Relaxed structures from a DFT study of cyclo[CH2CHCHCHCHCH] adsorbed on Al-terminated RuAl(100)

They can include metastable forms and reference structures, such as a clean host or a free molecule. Learned potentials proposed many of the starting structures, and made any amorphous part.

A slab (Al48C6H7Ru36), relaxed in rev-vdW-DF2 with the first 48 atoms held:
97
Lattice="10.7907 0 0 -4.1503 9.9606 0 0 0 25" pbc="T T F"
Al 0 0 6
Al 4.15 0.83 6
Al 8.3 1.66 6
Al 1.66 2.49 6
Al 5.81 3.32 6
Al -0.83 4.15 6
Al 3.32 4.98 6
Al 7.471 5.81 6
Al 0.83 6.64 6
Al 4.98 7.471 6
Al -1.66 8.3 6
Al 2.49 9.131 6
Ru 2.075 0.415 7.496
Ru 6.225 1.245 7.496
Ru -0.415 2.075 7.496
Ru 3.735 2.905 7.496
Ru 7.886 3.735 7.496
Ru 1.245 4.565 7.496
Ru 5.395 5.395 7.496
Ru -1.245 6.225 7.496
Ru 2.905 7.056 7.496
Ru 7.055 7.886 7.496
Ru 0.415 8.716 7.496
Ru 4.565 9.546 7.496
Al 0 0 8.993
Al 4.15 0.83 8.993
Al 8.3 1.66 8.993
Al 1.66 2.49 8.993
Al 5.81 3.32 8.993
Al -0.83 4.15 8.993
Al 3.32 4.98 8.993
Al 7.471 5.81 8.993
Al 0.83 6.64 8.993
Al 4.98 7.471 8.993
Al -1.66 8.3 8.993
Al 2.49 9.131 8.993
Ru 2.075 0.415 10.489
Ru 6.225 1.245 10.489
Ru -0.415 2.075 10.489
Ru 3.735 2.905 10.489
Ru 7.886 3.735 10.489
Ru 1.245 4.565 10.489
Ru 5.395 5.395 10.489
Ru -1.245 6.225 10.489
Ru 2.905 7.056 10.489
Ru 7.055 7.886 10.489
Ru 0.415 8.716 10.489
Ru 4.565 9.546 10.489
Al 0.013 0.006 11.977
Al 4.13 0.827 11.985
Al 8.318 1.663 11.981
Al 1.648 2.485 11.976
Al 5.807 3.337 11.982
Al -0.841 4.142 11.975
Al 3.321 4.994 11.977
Al 7.467 5.797 11.975
Al 0.834 6.655 11.976
Al 4.98 7.457 11.976
Al -1.648 8.31 11.976
Al 2.495 9.11 11.985
Ru 6.223 1.239 13.436
Ru 3.74 2.903 13.504
Ru 1.235 4.574 13.516
Ru -1.245 6.225 13.512
Ru 2.903 7.079 13.55
Ru 7.068 7.879 13.516
Ru 0.441 8.755 13.549
Ru 4.561 9.547 13.504
Ru 2.099 0.422 13.55
Ru -0.437 2.07 13.552
Ru 7.861 3.698 13.551
Ru 5.4 5.373 13.552
Al 1.667 2.496 14.782
Al -0.852 4.146 14.791
Al 3.315 4.975 14.782
Al 7.475 5.788 14.791
Al 0.827 6.669 14.792
Al 4.984 7.477 14.782
Al -1.632 8.309 14.792
Al 6.639 9.953 14.782
Al 8.245 1.608 14.946
Al 4.2 0.871 15.012
Al 5.785 3.248 14.952
Al 2.508 9.189 15.011
C 7.643 1.101 17.037
C 4.705 1.256 16.962
C 5.584 2.502 17.024
C 2.664 9.787 16.966
C 6.974 2.328 17.237
H 8.651 1.038 17.468
H 3.762 1.463 17.501
H 7.573 3.209 17.495
H 5.156 3.405 17.483
H 3.204 8.985 17.503
H 0.664 9.108 17.513
C 5.433 0.06 17.604
H 5.561 0.251 18.692

A slab (Al48C6H7Ru36), relaxed in rev-vdW-DF2 with the first 48 atoms held:
97
Lattice="10.7907 0 0 -4.1503 9.9606 0 0 0 25" pbc="T T F"
Al 0 0 6
Al 4.15 0.83 6
Al 8.3 1.66 6
Al 1.66 2.49 6
Al 5.81 3.32 6
Al -0.83 4.15 6
Al 3.32 4.98 6
Al 7.471 5.81 6
Al 0.83 6.64 6
Al 4.98 7.471 6
Al -1.66 8.3 6
Al 2.49 9.131 6
Ru 2.075 0.415 7.496
Ru 6.225 1.245 7.496
Ru -0.415 2.075 7.496
Ru 3.735 2.905 7.496
Ru 7.886 3.735 7.496
Ru 1.245 4.565 7.496
Ru 5.395 5.395 7.496
Ru -1.245 6.225 7.496
Ru 2.905 7.056 7.496
Ru 7.055 7.886 7.496
Ru 0.415 8.716 7.496
Ru 4.565 9.546 7.496
Al 0 0 8.993
Al 4.15 0.83 8.993
Al 8.3 1.66 8.993
Al 1.66 2.49 8.993
Al 5.81 3.32 8.993
Al -0.83 4.15 8.993
Al 3.32 4.98 8.993
Al 7.471 5.81 8.993
Al 0.83 6.64 8.993
Al 4.98 7.471 8.993
Al -1.66 8.3 8.993
Al 2.49 9.131 8.993
Ru 2.075 0.415 10.489
Ru 6.225 1.245 10.489
Ru -0.415 2.075 10.489
Ru 3.735 2.905 10.489
Ru 7.886 3.735 10.489
Ru 1.245 4.565 10.489
Ru 5.395 5.395 10.489
Ru -1.245 6.225 10.489
Ru 2.905 7.056 10.489
Ru 7.055 7.886 10.489
Ru 0.415 8.716 10.489
Ru 4.565 9.546 10.489
Al 4.151 0.822 11.969
Al 8.298 1.661 11.969
Al 1.663 2.486 11.964
Al 5.812 3.328 11.97
Al -0.832 4.159 11.969
Al 3.329 4.99 11.973
Al 7.473 5.807 11.985
Al 0.833 6.646 11.981
Al 4.977 7.471 11.98
Al -1.657 8.297 11.981
Al 2.48 9.122 11.977
Al 6.639 9.954 11.965
Ru 2.081 0.408 13.53
Ru 6.221 1.244 13.517
Ru -0.413 2.079 13.507
Ru 3.735 2.903 13.516
Ru 7.885 3.745 13.529
Ru 1.256 4.562 13.516
Ru 5.41 5.408 13.539
Ru -1.257 6.232 13.54
Ru 7.061 7.868 13.514
Ru 4.556 9.543 13.535
Ru 2.923 7.06 13.559
Ru 0.393 8.711 13.559
Al 6.64 9.951 14.742
Al 4.149 0.834 14.8
Al 8.301 1.672 14.783
Al 1.658 2.483 14.787
Al 5.812 3.326 14.781
Al -0.827 4.155 14.777
Al 3.339 4.979 14.791
Al 0.824 6.63 14.789
Al 2.479 9.134 14.801
Al 7.472 5.813 14.949
Al 5.032 7.489 14.872
Al -1.716 8.296 14.893
H -4.021 9.791 16.819
C 7.433 6.08 17.107
C -2.278 7.017 17.341
H 7.619 5.048 17.428
H -1.261 6.62 17.409
C 6.102 6.602 17.384
C -2.466 8.372 17.426
H 5.28 5.886 17.477
C 5.838 7.935 17.506
C 6.941 8.959 17.566
H -1.62 9.014 17.688
H 4.831 8.266 17.775
H -3.922 9.529 18.515
